Relaxed structures: I4/mcm Mo5Ge3(110) on P-3m1 Co2AlSi2(0001)

3 cells of Mo5Ge3(110) on 8 of Co2AlSi2(0001), with [1-1-3] along [5-4-10]; the film is strained by +4.5% and −3.2% in the plane and +0.0% along its normal. The learned potential PET-MAD placed the film on the substrate, for up to three pairs of terminations. DFT then relaxed up to 6 Å on each side of the interface, with the rest of the substrate held and the rest of the film rigid, and the same atoms of each slab alone.

The interface (24 Al, 48 Co, 36 Ge, 60 Mo and 48 Si atoms), relaxed in r2SCAN+rVV10:
216
Lattice="-1.9419 10.0906 0 -9.7097 -3.3635 0 0 0 40.32" pbc="T T F"
Si -9.71 -1.116 7
Si -5.826 -1.116 7
Si -7.768 2.247 7
Si -3.884 2.247 7
Si -9.71 5.611 7
Si -5.826 5.611 7
Si -1.942 5.611 7
Si -3.884 8.974 7
Co -7.766 -2.237 7.744
Co -9.708 1.126 7.744
Co -5.824 1.126 7.744
Co -1.94 1.126 7.744
Co -7.766 4.49 7.744
Co -3.883 4.49 7.744
Co -5.824 7.853 7.744
Co -1.941 7.853 7.744
Al -9.71 -3.358 8.413
Al -7.768 0.006 8.413
Al -3.884 0.006 8.413
Al -9.71 3.369 8.413
Al -5.826 3.369 8.413
Al -1.942 3.369 8.413
Al -7.768 6.733 8.413
Al -3.884 6.733 8.413
Co -9.71 -1.116 9.288
Co -5.826 -1.116 9.288
Co -7.768 2.248 9.288
Co -3.884 2.248 9.288
Co -9.71 5.611 9.288
Co -5.826 5.611 9.288
Co -1.942 5.611 9.288
Co -3.884 8.975 9.288
Si -7.768 -2.237 10.079
Si -9.71 1.126 10.079
Si -5.826 1.126 10.079
Si -1.942 1.126 10.079
Si -7.768 4.49 10.079
Si -3.884 4.49 10.079
Si -5.826 7.853 10.079
Si -1.942 7.853 10.079
Si -9.711 -1.119 11.514
Si -5.827 -1.119 11.514
Si -7.769 2.244 11.514
Si -3.885 2.244 11.514
Si -9.711 5.608 11.514
Si -5.827 5.608 11.514
Si -1.943 5.608 11.514
Si -3.885 8.971 11.514
Co -7.768 -2.242 12.351
Co -9.71 1.121 12.351
Co -5.826 1.121 12.351
Co -1.942 1.121 12.351
Co -7.768 4.485 12.351
Co -3.884 4.485 12.351
Co -5.826 7.848 12.351
Co -1.942 7.848 12.351
Al -7.768 0 13.092
Al -3.884 0 13.092
Al 0 0 13.092
Al -9.71 3.364 13.092
Al -5.826 3.364 13.092
Al -1.942 3.364 13.092
Al -7.768 6.727 13.092
Al -3.884 6.727 13.092
Co -9.71 -1.121 13.833
Co -5.826 -1.121 13.833
Co -7.768 2.242 13.833
Co -3.884 2.242 13.833
Co -9.71 5.606 13.833
Co -5.826 5.606 13.833
Co -1.942 5.606 13.833
Co -3.884 8.969 13.833
Si -1.936 7.844 14.635
Si -7.77 -2.235 14.666
Si -9.697 1.123 14.685
Si -5.835 1.124 14.684
Si -1.946 1.137 14.69
Si -7.757 4.473 14.687
Si -3.892 4.487 14.661
Si -5.842 7.843 14.691
Si -3.916 8.98 16.039
Si -9.725 -1.111 16.098
Si -5.826 -1.115 16.09
Si -7.762 2.245 16.108
Si -3.898 2.23 16.085
Si -9.676 5.586 16.055
Si -5.847 5.62 16.103
Si -1.919 5.589 16.06
Co -1.917 7.802 16.828
Co -7.777 -2.252 16.901
Co -5.858 1.131 16.947
Co -3.889 4.501 16.889
Co -9.702 1.118 16.958
Co -1.95 1.134 16.959
Co -7.754 4.485 16.965
Co -5.853 7.851 16.967
Al -11.632 6.728 17.507
Al -7.803 0.006 17.646
Al -9.685 3.344 17.643
Al -1.96 3.345 17.623
Al -3.89 6.722 17.553
Al -3.887 0.004 17.702
Al -5.851 3.377 17.658
Al -7.756 6.757 17.711
Co -3.812 8.953 18.292
Co -3.95 2.27 18.413
Co -9.674 5.598 18.39
Co -9.753 -1.113 18.548
Co -5.878 -1.084 18.454
Co -5.848 5.641 18.545
Co -1.921 5.56 18.454
Co -7.798 2.249 18.66
Si -1.914 7.855 19.004
Si -7.856 -2.235 19.143
Si -3.932 4.629 19.137
Si -9.718 1.087 19.322
Si -5.968 1.092 19.268
Si -7.714 4.449 19.321
Si -1.688 0.829 19.403
Si -5.561 7.903 19.355
Mo -2.264 3.197 20.368
Mo -7.781 -0.215 20.515
Mo -9.833 3.526 20.476
Mo -5.552 3.485 20.496
Ge -3.973 1.347 20.631
Ge -2.611 5.973 20.733
Ge -10.305 6.086 20.651
Mo -7.663 7.923 20.759
Mo -3.404 8.565 20.831
Mo -9.795 -2.031 21.375
Mo -5.056 6.321 21.413
Mo -7.385 2.077 21.636
Mo -7.903 5.394 21.681
Mo -3.635 -0.793 21.794
Mo -10.309 1.151 21.779
Ge -1.967 2.319 22.883
Ge -6.04 4.268 22.949
Mo -3.469 4.453 22.873
Mo -7.36 -2.379 22.96
Mo -5.983 -0.18 22.986
Ge -8.589 -0.134 23.01
Mo -4.682 2.032 22.991
Ge -9.294 3.33 22.989
Mo -10.619 5.557 23.055
Mo -2.286 6.725 23.148
Ge -6.725 7.397 23.087
Ge -3.38 9.283 23.169
Mo -7.426 2.195 24.324
Mo -10.453 1.018 24.399
Mo -0.293 1.178 24.419
Mo -7.891 5.381 24.405
Mo -4.753 6.722 24.444
Mo -3.407 -0.13 24.49
Ge -5.431 1.032 25.337
Mo -2.949 2.605 25.347
Ge -2.848 5.383 25.339
Ge -9.915 6.656 25.328
Mo -5.568 -1.897 25.415
Mo -7.808 -0.534 25.417
Mo -10.069 3.745 25.428
Mo -5.24 3.912 25.387
Mo -2.641 8.407 25.475
Ge -1.829 0.471 26.482
Ge -8.949 1.592 26.482
Ge -0.532 2.713 26.494
Ge -7.652 3.834 26.494
Ge -6.36 6.077 26.482
Ge -5.063 8.319 26.494
Mo -9.113 -2.801 27.561
Ge -6.68 -1.214 27.626
Mo -4.253 0.375 27.563
Mo -6.524 1.684 27.561
Ge -4.091 3.271 27.626
Mo -1.664 4.86 27.563
Mo -8.784 5.981 27.563
Mo -3.934 6.169 27.561
Ge -1.502 7.755 27.626
Mo -8.713 -0.036 28.567
Mo -2.058 2.095 28.571
Mo -9.178 3.216 28.571
Mo -6.124 4.448 28.567
Mo -6.589 7.701 28.571
Mo -3.535 8.933 28.567
Ge -3.424 -0.105 29.947
Ge -10.544 1.016 29.947
Ge -0.224 1.042 29.947
Ge -7.344 2.164 29.947
Ge -7.955 5.501 29.947
Ge -4.755 6.648 29.947
Mo -7.308 -2.303 29.976
Mo -6.047 -0.118 29.974
Mo -4.719 2.182 29.976
Mo -3.458 4.367 29.974
Mo -10.578 5.488 29.974
Mo -2.129 6.667 29.976
Mo -8.669 -0.064 31.292
Mo -2.1 2.119 31.298
Mo -9.221 3.24 31.298
Mo -6.079 4.421 31.292
Mo -6.632 7.725 31.298
Mo -3.49 8.905 31.292
Mo -9.152 -2.784 32.303
Mo -4.208 0.352 32.303
Mo -6.563 1.701 32.303
Mo -1.619 4.837 32.303
Mo -8.74 5.958 32.303
Mo -3.974 6.186 32.303
Ge -6.676 -1.211 32.463
Ge -4.087 3.274 32.463
Ge -1.498 7.759 32.463
Ge -1.827 0.469 33.387
Ge -8.947 1.59 33.387
Ge -0.527 2.712 33.368
Ge -7.648 3.833 33.368
Ge -6.358 6.075 33.387
Ge -5.058 8.317 33.368

The strained slab of I4/mcm Mo5Ge3(110) alone (36 Ge and 60 Mo atoms), relaxed in r2SCAN+rVV10:
96
Lattice="-1.9419 10.0906 0 -9.7097 -3.3635 0 0 0 25.92" pbc="T T F"
Ge -5.366 1.001 6.372
Ge -2.776 5.486 6.372
Ge -9.897 6.607 6.372
Mo -5.648 -1.825 6.771
Mo -7.677 -0.654 6.77
Mo -3.059 2.66 6.771
Mo -10.179 3.781 6.771
Mo -5.088 3.83 6.77
Mo -2.499 8.315 6.77
Mo -3.404 -0.132 7.763
Mo -10.524 0.989 7.763
Mo -0.207 1.013 7.763
Mo -7.327 2.134 7.763
Mo -7.935 5.474 7.763
Mo -4.738 6.619 7.763
Mo -7.328 -2.398 8.965
Ge -8.622 -0.108 9.005
Mo -5.993 -0.084 8.964
Mo -4.739 2.087 8.965
Ge -2.109 2.11 9.003
Ge -9.23 3.231 9.003
Ge -6.032 4.377 9.005
Mo -3.404 4.401 8.964
Mo -10.524 5.522 8.964
Mo -2.15 6.572 8.965
Ge -6.641 7.716 9.003
Ge -3.443 8.862 9.005
Mo -3.325 -0.181 10.383
Mo -10.445 0.94 10.383
Mo -0.288 1.062 10.385
Mo -7.408 2.184 10.385
Mo -7.856 5.425 10.383
Mo -4.819 6.668 10.385
Ge -5.366 1.002 11.317
Ge -2.777 5.487 11.317
Ge -9.897 6.608 11.317
Mo -5.519 -1.898 11.386
Mo -7.802 -0.582 11.388
Mo -2.93 2.586 11.386
Mo -10.05 3.708 11.386
Mo -5.213 3.903 11.388
Mo -2.623 8.388 11.388
Ge -10.221 -0.68 12.49
Ge -1.809 0.442 12.477
Ge -8.929 1.563 12.477
Ge -7.632 3.805 12.49
Ge -6.34 6.048 12.477
Ge -5.043 8.29 12.49
Mo -9.093 -2.83 13.557
Ge -6.66 -1.243 13.622
Mo -4.233 0.346 13.559
Mo -6.503 1.655 13.557
Ge -4.071 3.242 13.622
Ge -11.191 4.363 13.622
Mo -1.644 4.831 13.559
Mo -8.764 5.952 13.559
Mo -3.914 6.14 13.557
Mo -8.693 -0.065 14.563
Mo -2.038 2.066 14.566
Mo -9.158 3.187 14.566
Mo -6.104 4.419 14.563
Mo -6.569 7.672 14.566
Mo -3.515 8.904 14.563
Ge -3.403 -0.134 15.942
Ge -10.524 0.987 15.942
Ge -0.204 1.013 15.943
Ge -7.324 2.135 15.943
Ge -7.935 5.472 15.942
Ge -4.735 6.619 15.943
Mo -7.288 -2.332 15.972
Mo -6.027 -0.147 15.969
Mo -4.698 2.153 15.972
Mo -3.438 4.338 15.969
Mo -10.558 5.459 15.969
Mo -2.109 6.638 15.972
Mo -8.648 -0.093 17.287
Mo -2.08 2.09 17.293
Mo -9.201 3.212 17.293
Mo -6.059 4.392 17.287
Mo -6.611 7.696 17.293
Mo -3.47 8.876 17.287
Mo -9.132 -2.813 18.298
Mo -4.188 0.323 18.299
Mo -6.543 1.672 18.298
Mo -1.599 4.808 18.299
Mo -8.72 5.929 18.299
Mo -3.954 6.157 18.298
Ge -6.656 -1.24 18.459
Ge -4.067 3.245 18.459
Ge -11.187 4.366 18.459
Ge -10.217 -0.681 19.363
Ge -1.806 0.44 19.383
Ge -8.927 1.561 19.383
Ge -7.627 3.804 19.363
Ge -6.338 6.046 19.383
Ge -5.038 8.288 19.363

The interface (24 Al, 48 Co, 36 Ge, 60 Mo and 48 Si atoms), relaxed in r2SCAN+rVV10:
216
Lattice="-1.9419 10.0906 0 -9.7097 -3.3635 0 0 0 40.32" pbc="T T F"
Si -9.71 -1.116 6.773
Si -5.826 -1.116 6.773
Si -7.768 2.247 6.773
Si -3.884 2.247 6.773
Si -9.71 5.611 6.773
Si -5.826 5.611 6.773
Si -1.942 5.611 6.773
Si -3.884 8.974 6.773
Co -7.766 -2.237 7.516
Co -9.708 1.126 7.516
Co -5.824 1.126 7.516
Co -1.94 1.126 7.516
Co -7.766 4.49 7.516
Co -3.883 4.49 7.516
Co -5.824 7.853 7.516
Co -1.941 7.853 7.516
Al -9.71 -3.358 8.185
Al -7.768 0.006 8.185
Al -3.884 0.006 8.185
Al -9.71 3.369 8.185
Al -5.826 3.369 8.185
Al -1.942 3.369 8.185
Al -7.768 6.733 8.185
Al -3.884 6.733 8.185
Co -9.71 -1.116 9.06
Co -5.826 -1.116 9.06
Co -7.768 2.248 9.06
Co -3.884 2.248 9.06
Co -9.71 5.611 9.06
Co -5.826 5.611 9.06
Co -1.942 5.611 9.06
Co -3.884 8.975 9.06
Si -7.768 -2.237 9.851
Si -9.71 1.126 9.851
Si -5.826 1.126 9.851
Si -1.942 1.126 9.851
Si -7.768 4.49 9.851
Si -3.884 4.49 9.851
Si -5.826 7.853 9.851
Si -1.942 7.853 9.851
Si -9.711 -1.119 11.287
Si -5.827 -1.119 11.287
Si -7.769 2.244 11.287
Si -3.885 2.244 11.287
Si -9.711 5.608 11.287
Si -5.827 5.608 11.287
Si -1.943 5.608 11.287
Si -3.885 8.971 11.287
Co -7.768 -2.242 12.123
Co -9.71 1.121 12.123
Co -5.826 1.121 12.123
Co -1.942 1.121 12.123
Co -7.768 4.485 12.123
Co -3.884 4.485 12.123
Co -5.826 7.848 12.123
Co -1.942 7.848 12.123
Al -7.768 0 12.864
Al -3.884 0 12.864
Al 0 0 12.864
Al -9.71 3.364 12.864
Al -5.826 3.364 12.864
Al -1.942 3.364 12.864
Al -7.768 6.727 12.864
Al -3.884 6.727 12.864
Co -9.71 -1.121 13.606
Co -5.826 -1.121 13.606
Co -7.768 2.242 13.606
Co -3.884 2.242 13.606
Co -9.71 5.606 13.606
Co -5.826 5.606 13.606
Co -1.942 5.606 13.606
Co -3.884 8.969 13.606
Si -9.693 1.125 14.443
Si -5.845 1.129 14.45
Si -1.935 1.111 14.435
Si -3.894 4.496 14.417
Si -7.766 -2.249 14.479
Si -7.774 4.475 14.478
Si -5.817 7.855 14.458
Si -1.953 7.861 14.454
Si -9.663 -1.129 15.849
Si -3.911 2.256 15.792
Si -1.952 5.63 15.798
Si -5.857 -1.104 15.863
Si -7.763 2.244 15.879
Si -9.736 5.604 15.884
Si -5.841 5.609 15.869
Si -3.882 8.963 15.865
Co -3.922 4.506 16.614
Co -9.653 1.126 16.678
Co -5.847 1.148 16.702
Co -1.913 1.095 16.66
Co -5.819 7.866 16.718
Co -1.974 7.85 16.713
Co -7.788 -2.239 16.77
Co -7.795 4.471 16.766
Al -1.915 3.363 17.323
Al -5.877 3.364 17.437
Al -7.811 6.75 17.444
Al -3.898 6.761 17.431
Al -2 10.046 17.423
Al -3.804 -0.016 17.461
Al -7.743 0.052 17.506
Al -9.654 3.327 17.506
Co -3.857 2.258 18.023
Co -1.934 5.592 18.034
Co -9.696 -1.116 18.203
Co -5.767 -1.017 18.157
Co -9.79 5.573 18.22
Co -5.841 5.607 18.247
Co -7.706 2.329 18.721
Co -3.887 8.909 18.668
Si -3.894 4.497 18.795
Si -9.681 1.049 18.939
Si -1.858 1.168 18.908
Si -5.617 1.192 19.015
Si -5.891 7.745 18.997
Si -7.891 4.743 19.125
Si -1.863 7.676 19.063
Si -8.031 -2.477 19.17
Ge -5.953 -1.698 20.295
Ge -3.551 2.52 20.262
Ge -2.02 5.212 20.267
Ge -9.671 -1.041 20.715
Mo -7.018 0.58 20.943
Ge -6.937 3.319 20.934
Ge -4.285 7.887 20.929
Mo -1.878 9.367 20.898
Mo -6.697 6.165 21.038
Mo -2.232 0.482 21.228
Mo -9.285 1.938 21.219
Mo -4.553 4.875 21.156
Mo -7.714 -2.297 21.954
Mo -8.965 4.549 22.106
Mo -2.276 6.809 22.131
Mo -4.379 -1.047 22.247
Mo -5.039 2.082 22.184
Mo -1.848 3.346 22.178
Mo -8.951 -0.051 23.326
Ge -6.388 -0.034 23.409
Mo -0.491 1.143 23.373
Mo -7.622 2.282 23.437
Mo -6.326 4.437 23.434
Ge -10.839 5.658 23.379
Ge -7.675 6.719 23.368
Mo -5.005 6.76 23.41
Ge -3.098 1.156 23.499
Ge -10.261 2.219 23.503
Ge -3.693 4.51 23.485
Mo -3.734 8.93 23.451
Mo -8.997 4.568 24.75
Mo -7.52 -2.313 24.811
Mo -4.489 -1.068 24.802
Mo -4.963 2.172 24.835
Mo -1.883 3.395 24.848
Mo -2.337 6.705 24.834
Ge -9.556 -1.129 25.766
Mo -7.125 0.462 25.829
Mo -2.276 0.648 25.83
Mo -9.397 1.769 25.83
Ge -6.967 3.356 25.766
Mo -4.535 4.947 25.829
Mo -6.807 6.254 25.83
Ge -4.378 7.841 25.766
Mo -1.946 9.431 25.829
Ge -5.998 -1.686 26.896
Ge -4.701 0.556 26.909
Ge -3.409 2.799 26.896
Ge -10.529 3.92 26.896
Ge -2.112 5.041 26.909
Ge -9.232 6.162 26.909
Mo -8.422 -1.781 27.978
Ge -1.14 -0.007 28.041
Ge -8.26 1.114 28.041
Mo -5.833 2.703 27.978
Mo -0.983 2.891 27.976
Mo -8.104 4.012 27.976
Ge -5.671 5.599 28.041
Mo -3.244 7.188 27.978
Mo -5.515 8.497 27.976
Mo -6.24 -0.071 28.998
Mo -3.16 1.18 28.993
Mo -10.281 2.302 28.993
Mo -3.651 4.414 28.998
Mo -10.771 5.535 28.998
Mo -7.691 6.786 28.993
Ge -7.619 -2.316 30.331
Ge -4.366 -1.058 30.331
Ge -5.029 2.169 30.331
Ge -1.776 3.427 30.331
Ge -8.897 4.548 30.331
Ge -2.44 6.654 30.331
Mo -8.896 0.044 30.404
Mo -0.5 1.075 30.404
Mo -7.62 2.196 30.404
Mo -6.307 4.529 30.404
Mo -5.031 6.681 30.404
Mo -3.718 9.014 30.404
Mo -6.326 -0.21 31.752
Mo -3.072 1.321 31.756
Mo -10.193 2.442 31.756
Mo -3.736 4.275 31.752
Mo -10.857 5.396 31.752
Mo -7.604 6.926 31.756
Mo -8.404 -1.785 32.633
Mo -5.814 2.699 32.633
Mo -0.997 2.893 32.633
Mo -8.118 4.014 32.633
Mo -3.225 7.184 32.633
Mo -5.528 8.499 32.633
Ge -1.138 -0.008 32.89
Ge -8.258 1.113 32.89
Ge -5.669 5.598 32.89
Ge -4.703 0.557 33.604
Ge -2.114 5.042 33.604
Ge -9.234 6.163 33.604

The strained slab of I4/mcm Mo5Ge3(110) alone (36 Ge and 60 Mo atoms), relaxed in r2SCAN+rVV10:
96
Lattice="-1.9419 10.0906 0 -9.7097 -3.3635 0 0 0 26.88" pbc="T T F"
Ge -6.007 -1.672 6.723
Ge -3.418 2.813 6.723
Ge -10.538 3.934 6.723
Ge -9.568 -1.111 7.438
Ge -6.978 3.374 7.438
Ge -4.389 7.858 7.438
Mo -7.122 0.462 7.729
Mo -2.304 0.678 7.73
Mo -9.424 1.799 7.73
Mo -4.532 4.947 7.729
Mo -6.835 6.284 7.73
Mo -1.943 9.432 7.729
Mo -7.618 -2.442 8.607
Mo -4.396 -0.901 8.607
Mo -5.029 2.043 8.607
Mo -1.807 3.583 8.607
Mo -8.927 4.705 8.607
Mo -2.44 6.528 8.607
Mo -8.921 -0.039 9.933
Mo -0.505 1.18 9.933
Mo -7.625 2.302 9.932
Mo -6.332 4.446 9.933
Mo -5.036 6.786 9.932
Mo -3.743 8.931 9.933
Ge -6.337 -0.028 10.011
Ge -3.089 1.169 10.012
Ge -10.209 2.291 10.012
Ge -3.747 4.457 10.011
Ge -10.868 5.578 10.011
Ge -7.62 6.775 10.012
Mo -7.555 -2.302 11.325
Mo -4.461 -1.042 11.327
Mo -4.965 2.183 11.325
Mo -1.872 3.443 11.327
Mo -8.992 4.564 11.327
Mo -2.376 6.668 11.325
Ge -9.569 -1.112 12.303
Ge -6.979 3.372 12.303
Ge -4.39 7.857 12.303
Mo -7.137 0.478 12.366
Mo -2.288 0.664 12.367
Mo -9.409 1.785 12.367
Mo -4.548 4.963 12.366
Mo -6.82 6.27 12.367
Mo -1.958 9.447 12.366
Ge -6.01 -1.67 13.433
Ge -4.713 0.573 13.446
Ge -3.421 2.815 13.433
Ge -10.542 3.936 13.433
Ge -2.124 5.057 13.446
Ge -9.244 6.178 13.446
Mo -8.435 -1.765 14.515
Mo -5.846 2.719 14.515
Mo -0.996 2.907 14.513
Mo -8.116 4.029 14.513
Mo -3.256 7.204 14.515
Mo -5.527 8.513 14.513
Ge -1.152 0.009 14.578
Ge -8.272 1.13 14.578
Ge -5.683 5.615 14.578
Mo -6.253 -0.055 15.534
Mo -3.173 1.197 15.53
Mo -10.293 2.318 15.53
Mo -3.663 4.43 15.534
Mo -10.784 5.551 15.534
Mo -7.704 6.802 15.53
Ge -7.631 -2.3 16.869
Ge -4.378 -1.042 16.868
Mo -8.908 0.06 16.941
Mo -0.512 1.091 16.941
Mo -7.632 2.212 16.941
Ge -5.042 2.185 16.869
Ge -1.789 3.443 16.868
Mo -6.319 4.545 16.941
Ge -8.909 4.564 16.868
Mo -5.043 6.697 16.941
Ge -2.452 6.67 16.869
Mo -3.73 9.03 16.941
Mo -6.338 -0.194 18.289
Mo -3.085 1.337 18.293
Mo -10.205 2.458 18.293
Mo -3.749 4.291 18.289
Mo -10.869 5.412 18.289
Mo -7.616 6.943 18.293
Mo -8.416 -1.769 19.17
Mo -5.827 2.716 19.17
Mo -1.009 2.909 19.17
Mo -8.13 4.03 19.17
Mo -3.238 7.2 19.17
Mo -5.541 8.515 19.17
Ge -1.15 0.008 19.427
Ge -8.27 1.129 19.427
Ge -5.681 5.614 19.427
Ge -4.715 0.573 20.141
Ge -2.126 5.058 20.141
Ge -9.246 6.179 20.141
